Relaxed point defects in MgZnSe2 (P-4m2)

Each is one defect in a periodic cell, named by the atoms that it adds and removes. Nearby atoms may have rearranged, and its site needn't be the most stable one. Unless it was free, the lattice is the bulk crystal's, which may come from another functional.

Ge in place of one Se atom (GeMg12Se23Zn12, charge +2), relaxed in r2SCAN+rVV10:
48
Lattice="-4.0798 -8.1596 -5.8167 4.0798 -8.1596 5.8167 -8.1596 4.0798 5.8167" pbc="T T T"
Ge -4.595 -6.052 -2.655
Zn -1.863 -6.121 -2.47
Se -5.945 -8.007 -1.66
Se -2.08 -12.292 -1.544
Se -5.958 -4.168 -1.541
Se -1.929 -8.276 -1.379
Se -1.885 -3.972 -1.349
Mg -8.037 -8.086 -0.076
Mg -4.026 -8.219 0.063
Mg -8.074 -4.127 0.05
Mg -3.983 -4.021 0.12
Se -4.069 -10.292 1.503
Se -4.091 -6.14 1.501
Se -4.137 -1.936 1.528
Zn -2.287 -14.13 1.603
Se 0.049 -10.323 1.611
Se 0.023 -6.159 1.561
Se -8.09 -6.149 1.552
Se -8.275 -2.072 1.597
Se 0.09 -1.961 1.59
Zn -2.049 -1.941 2.802
Zn -2.045 -10.272 2.873
Zn -6.103 -10.196 2.858
Zn -10.087 -6.121 2.933
Zn -2.065 -6.143 2.867
Zn -6.173 -2.04 2.929
Zn -6.066 -6.131 2.951
Se -2.149 -4.003 4.105
Se -2.17 -8.231 4.193
Se -5.997 -12.221 4.271
Se -6.101 -8.214 4.304
Se 2.035 -8.11 4.284
Se -6.115 -4.085 4.291
Se -6.05 0.012 4.297
Mg -8.099 3.753 5.541
Mg -0.126 -8.244 5.634
Mg -8.181 -7.981 5.645
Mg -0.164 -3.976 5.603
Mg -4.063 -4.06 5.778
Mg -4.094 -8.186 5.879
Mg -8.04 -4.157 5.931
Mg -7.984 0.006 5.952
Se -0.449 -6.103 6.964
Se -4.114 -6.092 7.335
Se -4.015 -1.995 7.267
Zn -6.047 -2.039 8.632
Zn -6.061 -6.128 8.766
Zn -2.134 -6.128 8.773

Ge in place of one Se atom (GeMg12Se23Zn12, charge +4), relaxed in r2SCAN+rVV10:
48
Lattice="-4.0798 -8.1596 -5.8167 4.0798 -8.1596 5.8167 -8.1596 4.0798 5.8167" pbc="T T T"
Zn -2.117 -10.189 -2.901
Zn -6.623 -6.124 -2.55
Se -2.179 -12.257 -1.581
Se -6.16 -8.184 -1.509
Se -6.075 -4.081 -1.499
Se -2.079 -8.212 -1.437
Se -2.042 -4.011 -1.417
Mg -4.154 -8.124 0.043
Mg -8.015 -4.183 0.098
Mg -4.085 -4.151 0.094
Mg -0.099 -8.179 0.197
Mg -0.049 -4.052 0.196
Se -4.062 -10.186 1.511
Se -8.334 -2.016 1.478
Se -0.061 -10.303 1.603
Se -8.197 -6.179 1.615
Se -4.084 -6.158 1.628
Se -0.07 -6.115 1.598
Se -4.166 -2.062 1.551
Se -0.068 -1.929 1.599
Zn -6.127 -10.215 2.692
Zn -6.125 -5.839 2.78
Zn 1.967 -10.208 2.918
Zn 1.998 -6.122 2.875
Zn -2.144 -2.055 2.918
Zn -2.117 -10.19 2.954
Zn -2.047 -6.109 3.025
Zn -5.906 -2.033 3.179
Zn -9.743 -2.032 3.463
Se 1.931 -8.145 4.247
Se -2.022 -8.178 4.32
Se -2.109 -4.05 4.309
Se -6.011 -12.109 4.367
Se -6.064 -8.322 4.374
Se -6.249 -4.076 4.403
Se -6.2 0.026 4.396
Mg -8.268 -7.634 5.404
Mg -8.225 3.556 5.397
Mg -4.112 -4.065 5.823
Mg -0.083 -4.031 5.809
Mg -0.016 -8.189 5.859
Mg -3.963 -8.019 5.86
Mg -4.088 -0.031 5.863
Ge -6.531 -10.21 6.065
Se -0.054 -6.093 7.327
Se -4.138 -6.056 7.417
Se -4.136 -2.056 7.361
Zn -2.072 -6.383 8.574

Ge in place of one Se atom (GeMg12Se23Zn12, charge +3, atomic moments summing to 0.5 μB), loosely relaxed in r2SCAN+rVV10:
48
Lattice="-4.0798 -8.1596 -5.8167 4.0798 -8.1596 5.8167 -8.1596 4.0798 5.8167" pbc="T T T"
Zn -2.072 -10.159 -2.921
Zn -6.649 -6.128 -2.522
Se -2.222 -12.239 -1.625
Se -6.125 -8.19 -1.507
Se -2.066 -8.18 -1.48
Se -6.119 -4.068 -1.484
Se -2.057 -4.084 -1.478
Mg -0.225 -12.001 -0.231
Mg -4.115 -8.119 0.036
Mg -8.13 -8.17 0.074
Mg -0.054 -8.216 0.12
Mg -8.083 -4.064 0.132
Mg -4.086 -4.133 0.069
Mg -0.023 -4.031 0.096
Se -4.089 -10.184 1.522
Se -0.082 -6.118 1.52
Se -4.054 -2.062 1.546
Se -0.075 -10.311 1.583
Se -8.173 -6.131 1.59
Se -4.117 -6.148 1.613
Se -7.924 -2.014 1.641
Se -0.026 -1.936 1.556
Zn -6.146 -10.193 2.739
Zn -6.144 -5.848 2.839
Zn 1.976 -10.255 2.908
Zn 1.953 -6.13 2.858
Zn -2.06 -2.08 2.914
Zn -2.115 -10.177 2.957
Zn -2.055 -6.114 2.958
Zn -5.913 -2.023 3.089
Zn -9.64 -2.058 3.3
Se 1.854 -8.172 4.208
Se -2.083 -8.161 4.311
Se -2.091 -4.078 4.301
Se -6.099 -12.138 4.389
Se -6.131 -8.277 4.41
Se -6.162 -4.063 4.426
Se -6.112 0.032 4.415
Mg 3.877 -8.4 5.569
Mg -0.086 -4.043 5.815
Mg -0.076 -8.193 5.853
Mg -4.012 -8.132 5.913
Mg -4.074 -4.086 5.852
Ge -6.696 -10.203 6.005
Se -0.075 -6.094 7.345
Se -4.131 -6.096 7.407
Se -4.139 -2.054 7.371
Zn -2.104 -6.318 8.657

Ge in place of one Se atom (GeMg24Se47Zn24, charge -2), relaxed in r2SCAN+rVV10:
96
Lattice="0 8.1596 11.6335 8.1596 -12.2394 0 8.1596 12.2394 0" pbc="T T T"
Mg 8.151 -8.146 0.016
Mg 4.068 -4.073 0.001
Mg 12.23 -4.077 0.001
Mg 8.148 -4.032 -0.001
Mg 4.016 0.04 0.027
Mg 8.144 0.028 -0.001
Mg 12.268 0.033 0.026
Mg 4.027 4.044 0.015
Mg 12.272 4.046 0.016
Mg 8.143 12.225 0.018
Ge 8.17 -10.201 1.38
Se 8.146 -6.03 1.522
Se 4.068 -2.035 1.526
Se 8.153 -1.997 1.53
Se 12.239 -2.039 1.527
Se 8.157 2.048 1.527
Se 4.061 6.118 1.518
Se 8.152 6.087 1.514
Se 12.238 6.122 1.517
Se 8.155 10.113 1.526
Se 4.101 2.045 1.567
Se 12.21 2.042 1.56
Zn 1.848 2.044 2.792
Zn 14.47 2.043 2.766
Zn 6.128 -6.13 2.924
Zn 10.166 -6.135 2.917
Zn 6.105 -2.02 2.91
Zn 10.202 -2.026 2.911
Zn 6.118 2.042 2.888
Zn 10.197 2.038 2.891
Zn 6.104 6.113 2.893
Zn 10.199 6.115 2.895
Zn 6.137 10.226 2.924
Zn 10.173 10.227 2.924
Se 6.106 -4.057 4.295
Se 10.19 -4.062 4.294
Se 2.073 -0.026 4.328
Se 6.125 0.009 4.307
Se 10.188 0.005 4.308
Se 14.244 -0.022 4.319
Se 2.062 4.113 4.314
Se 6.123 4.084 4.289
Se 10.175 4.083 4.289
Se 14.237 4.107 4.306
Se 6.108 8.146 4.287
Se 10.19 8.148 4.288
Mg 8.146 -8.165 5.758
Mg 8.148 -4.085 5.821
Mg 4.077 -0.022 5.832
Mg 8.156 -0.004 5.837
Mg 12.24 -0.022 5.827
Mg 4.073 4.101 5.801
Mg 8.148 4.108 5.817
Mg 12.226 4.099 5.799
Mg 4.07 8.168 5.814
Mg 8.148 8.175 5.807
Mg 12.225 8.17 5.817
Mg 8.155 12.227 5.767
Se 8.145 -6.14 7.326
Se 4.063 2.055 7.315
Se 8.154 2.064 7.329
Se 12.245 2.053 7.315
Se 4.101 6.125 7.332
Se 12.193 6.124 7.332
Se 8.154 10.201 7.349
Se 8.154 14.27 7.32
Se 8.151 -2.047 7.352
Se 8.146 6.145 7.352
Se 4.061 10.187 7.364
Se 12.249 10.186 7.369
Zn 6.094 2.056 8.698
Zn 10.213 2.056 8.699
Zn 2.042 6.109 8.691
Zn 10.185 6.149 8.74
Zn 14.25 6.106 8.693
Zn 6.107 6.151 8.741
Zn 6.112 10.2 8.726
Zn 10.197 10.201 8.727
Zn 6.12 14.267 8.705
Zn 10.189 14.269 8.704
Zn 6.128 -2.049 8.776
Zn 10.179 -2.049 8.767
Se 6.102 0.049 10.063
Se 10.199 0.045 10.058
Se 2.036 4.067 10.092
Se 6.108 4.099 10.1
Se 10.19 4.098 10.101
Se 14.263 4.064 10.092
Se 2.036 8.106 10.067
Se 14.254 8.105 10.072
Se 6.091 8.174 10.133
Se 10.2 8.174 10.131
Se 6.094 12.241 10.11
Se 10.209 12.243 10.11
Mg 8.151 12.22 11.614
Mg 8.149 16.284 11.619

Ge in place of one Se atom (GeMg24Se47Zn24), relaxed in r2SCAN+rVV10:
96
Lattice="0 8.1596 11.6335 8.1596 -12.2394 0 8.1596 12.2394 0" pbc="T T T"
Mg 4.093 -4.073 0.02
Mg 12.248 -4.081 0.018
Mg 8.15 -0.052 0.049
Mg 4.075 0.03 0.047
Mg 12.216 0.019 0.037
Mg 12.232 4.049 0.022
Mg 4.089 4.05 0.03
Mg 8.16 4.104 0.02
Mg 8.171 -4.293 0.08
Mg 8.165 8.344 0.06
Se 8.158 -6.506 1.517
Se 8.163 -2.156 1.524
Se 4.081 -2.03 1.543
Se 12.243 -2.036 1.541
Se 8.158 2.033 1.531
Se 4.078 6.106 1.53
Se 12.244 6.107 1.523
Se 8.157 6.205 1.494
Se 8.159 10.521 1.515
Se 4.115 2.045 1.588
Se 12.206 2.041 1.575
Ge 8.161 -10.134 1.826
Zn 6.107 -6.206 2.922
Zn 10.206 -6.211 2.918
Zn 6.126 -2.06 2.916
Zn 10.199 -2.068 2.92
Zn 6.149 2.041 2.934
Zn 10.175 2.034 2.921
Zn 6.131 6.131 2.901
Zn 10.191 6.134 2.892
Zn 6.12 10.269 2.928
Zn 10.201 10.281 2.925
Zn 2.071 2.076 2.987
Zn 14.247 2.058 2.979
Se 6.126 -4.129 4.262
Se 10.189 -4.133 4.265
Se 6.136 -0.016 4.3
Se 10.195 -0.019 4.295
Se 6.138 4.099 4.299
Se 10.177 4.095 4.286
Se 6.142 8.185 4.26
Se 10.172 8.187 4.253
Se 2.075 0.011 4.368
Se 14.246 -0.001 4.371
Se 2.098 4.105 4.411
Se 14.219 4.093 4.398
Mg 8.157 -4.106 5.8
Mg 8.167 -0.01 5.825
Mg 8.161 4.095 5.835
Mg 4.091 8.13 5.779
Mg 12.219 8.131 5.773
Mg 8.16 8.164 5.823
Mg 8.162 12.25 5.845
Mg 8.154 16.315 5.844
Mg 4.116 0.01 5.854
Mg 12.21 0.002 5.855
Mg 4.142 4.104 5.881
Mg 12.17 4.088 5.869
Se 8.156 -2.064 7.327
Se 8.169 2.039 7.347
Se 4.12 10.166 7.31
Se 12.19 10.167 7.304
Se 8.159 -6.115 7.364
Se 12.254 2.046 7.375
Se 4.08 2.052 7.376
Se 4.118 6.143 7.385
Se 8.153 6.128 7.368
Se 12.193 6.132 7.369
Se 8.156 10.194 7.357
Se 8.168 14.284 7.379
Zn 6.063 -2.067 8.643
Zn 10.246 -2.063 8.646
Zn 6.125 2.061 8.723
Zn 10.211 2.056 8.723
Zn 2.052 6.111 8.726
Zn 14.26 6.099 8.708
Zn 6.131 10.189 8.747
Zn 10.182 10.191 8.746
Zn 6.142 6.122 8.79
Zn 10.17 6.116 8.776
Zn 6.14 14.289 8.764
Zn 10.196 14.295 8.767
Se 6.046 -0.031 10.029
Se 10.277 -0.027 10.031
Se 2.038 4.106 10.15
Se 14.297 4.103 10.142
Se 2.091 8.177 10.072
Se 10.178 8.158 10.144
Se 14.201 8.165 10.059
Se 6.121 12.236 10.123
Se 10.199 12.237 10.121
Se 6.155 4.055 10.156
Se 10.185 4.055 10.154
Se 6.118 8.163 10.154
Mg 8.16 -0.277 11.346
Mg 8.137 -3.821 11.414

Ge in place of one Se atom (GeMg24Se47Zn24, charge -1, atomic moments summing to 0.5 μB), relaxed in r2SCAN+rVV10:
96
Lattice="0 8.1596 11.6335 8.1596 -12.2394 0 8.1596 12.2394 0" pbc="T T T"
Mg 4.071 -4.069 0.008
Mg 8.151 -4.133 0.036
Mg 12.234 -4.073 0.008
Mg 4.051 0.038 0.038
Mg 8.147 0.002 0.021
Mg 12.238 0.031 0.033
Mg 4.061 4.055 0.025
Mg 8.153 4.09 0
Mg 12.243 4.052 0.023
Mg 8.152 8.232 0.02
Se 8.149 -6.224 1.49
Se 8.155 -2.055 1.528
Se 4.07 -2.028 1.535
Se 12.242 -2.032 1.534
Se 8.157 2.05 1.528
Se 4.068 6.119 1.525
Se 8.153 6.148 1.505
Se 12.239 6.12 1.521
Se 8.154 10.309 1.497
Ge 8.164 -10.196 1.633
Se 12.213 2.045 1.569
Se 4.102 2.05 1.575
Zn 6.128 -6.156 2.91
Zn 10.171 -6.159 2.903
Zn 6.112 -2.035 2.915
Zn 10.2 -2.038 2.914
Zn 6.127 2.046 2.903
Zn 10.19 2.043 2.902
Zn 14.348 2.046 2.903
Zn 1.974 2.052 2.912
Zn 6.115 6.128 2.897
Zn 10.194 6.126 2.894
Zn 6.137 10.249 2.917
Zn 10.175 10.25 2.915
Se 6.114 -4.088 4.279
Se 10.189 -4.091 4.276
Se 6.128 0.004 4.301
Se 10.189 0.001 4.3
Se 6.128 4.094 4.292
Se 10.176 4.092 4.29
Se 14.229 4.108 4.346
Se 6.122 8.171 4.273
Se 10.179 8.17 4.269
Se 2.077 -0.015 4.35
Se 14.238 -0.016 4.351
Se 2.076 4.116 4.351
Mg 8.15 -8.161 5.795
Mg 8.151 -4.087 5.808
Mg 4.097 -0.004 5.844
Mg 8.158 -0.001 5.83
Mg 12.219 -0.007 5.843
Mg 4.1 4.105 5.836
Mg 8.152 4.105 5.828
Mg 12.202 4.098 5.833
Mg 4.078 8.16 5.795
Mg 8.151 8.176 5.814
Mg 12.221 8.158 5.794
Mg 8.158 12.241 5.802
Se 8.15 -6.122 7.34
Se 8.154 -2.049 7.343
Se 4.069 2.055 7.347
Se 8.157 2.054 7.344
Se 12.241 2.051 7.348
Se 12.197 6.137 7.35
Se 4.083 10.183 7.343
Se 12.221 10.182 7.342
Se 8.156 14.28 7.346
Se 4.101 6.142 7.352
Se 8.148 6.143 7.36
Se 8.153 10.204 7.355
Zn 6.097 -2.052 8.713
Zn 10.208 -2.047 8.716
Zn 6.105 2.057 8.717
Zn 10.206 2.053 8.722
Zn 2.042 6.119 8.706
Zn 14.257 6.11 8.701
Zn 6.117 10.198 8.737
Zn 10.188 10.199 8.737
Zn 6.124 14.279 8.734
Zn 10.187 14.283 8.735
Zn 6.116 6.141 8.758
Zn 10.179 6.136 8.756
Se 6.073 0.008 10.059
Se 10.23 0.009 10.065
Se 2.031 4.091 10.114
Se 6.12 4.085 10.123
Se 10.185 4.083 10.124
Se 14.274 4.087 10.113
Se 2.065 8.148 10.075
Se 14.226 8.141 10.07
Se 6.103 8.172 10.14
Se 10.19 8.17 10.135
Se 6.105 12.242 10.116
Se 10.201 12.243 10.116
Mg 8.141 -3.935 11.527
Mg 8.149 -0.143 11.522

Ge in place of one Se atom (GeMg24Se47Zn24, charge +1, atomic moments summing to 0.5 μB), relaxed in r2SCAN+rVV10:
96
Lattice="0 8.1596 11.6335 8.1596 -12.2394 0 8.1596 12.2394 0" pbc="T T T"
Mg 4.09 -4.079 0.013
Mg 12.236 -4.075 0.008
Mg 4.115 0.005 0.034
Mg 8.157 -0.039 0.025
Mg 12.187 0.002 0.02
Mg 4.106 4.085 0.015
Mg 8.155 4.091 0.007
Mg 12.196 4.082 0.005
Mg 8.16 8.245 0.046
Mg 8.163 -4.214 0.057
Se 8.164 -2.116 1.522
Se 4.101 -2.04 1.54
Se 12.233 -2.037 1.534
Se 8.159 2.032 1.519
Se 12.122 2.046 1.526
Se 4.183 2.052 1.54
Se 4.097 6.124 1.533
Se 12.238 6.115 1.526
Se 8.163 6.155 1.512
Se 8.167 -6.376 1.575
Se 8.157 10.368 1.559
Ge 8.152 -9.999 1.945
Zn 6.078 -6.158 2.937
Zn 10.257 -6.146 2.938
Zn 6.139 -2.054 2.926
Zn 10.193 -2.053 2.915
Zn 6.18 2.042 2.947
Zn 10.132 2.04 2.949
Zn 2.198 2.086 2.924
Zn 14.102 2.064 2.902
Zn 6.142 6.126 2.914
Zn 10.191 6.133 2.9
Zn 6.082 10.232 2.939
Zn 10.243 10.231 2.929
Se 6.122 -4.109 4.288
Se 10.199 -4.101 4.289
Se 2.057 0.024 4.305
Se 6.129 -0.016 4.3
Se 10.192 -0.018 4.298
Se 14.263 0.024 4.308
Se 6.141 4.097 4.303
Se 10.187 4.102 4.295
Se 14.257 4.085 4.349
Se 6.131 8.174 4.281
Se 10.184 8.177 4.279
Se 2.086 4.103 4.368
Mg 8.158 -4.092 5.808
Mg 4.098 0.014 5.833
Mg 8.162 -0.003 5.819
Mg 12.226 0.012 5.828
Mg 8.165 4.084 5.833
Mg 12.199 4.089 5.85
Mg 4.091 8.147 5.8
Mg 12.223 8.139 5.793
Mg 8.157 8.161 5.824
Mg 8.158 12.265 5.829
Mg 4.14 4.093 5.874
Mg 8.163 16.335 5.854
Se 8.155 -2.051 7.325
Se 8.166 2.034 7.346
Se 4.107 10.189 7.314
Se 8.149 10.207 7.333
Se 12.205 10.184 7.309
Se 8.164 -6.098 7.375
Se 4.074 2.042 7.37
Se 12.25 2.048 7.353
Se 4.099 6.14 7.373
Se 8.16 6.121 7.353
Se 12.218 6.132 7.361
Se 8.162 14.296 7.369
Zn 6.085 -2.046 8.647
Zn 10.225 -2.034 8.647
Zn 6.119 2.061 8.709
Zn 10.214 2.072 8.707
Zn 2.058 6.114 8.733
Zn 14.26 6.104 8.715
Zn 6.127 10.194 8.736
Zn 10.179 10.2 8.718
Zn 6.144 6.115 8.756
Zn 10.176 6.12 8.75
Zn 6.129 14.292 8.751
Zn 10.191 14.3 8.759
Se 6.037 -0.025 10.05
Se 10.274 -0.013 10.05
Se 2.035 4.107 10.143
Se 6.143 4.06 10.143
Se 10.182 4.069 10.138
Se 14.292 4.102 10.138
Se 2.101 8.204 10.095
Se 6.133 8.153 10.12
Se 10.176 8.163 10.111
Se 14.2 8.189 10.079
Se 6.126 12.243 10.106
Se 10.182 12.239 10.101
Mg 8.148 -4.185 11.397
Mg 8.157 0.032 11.355
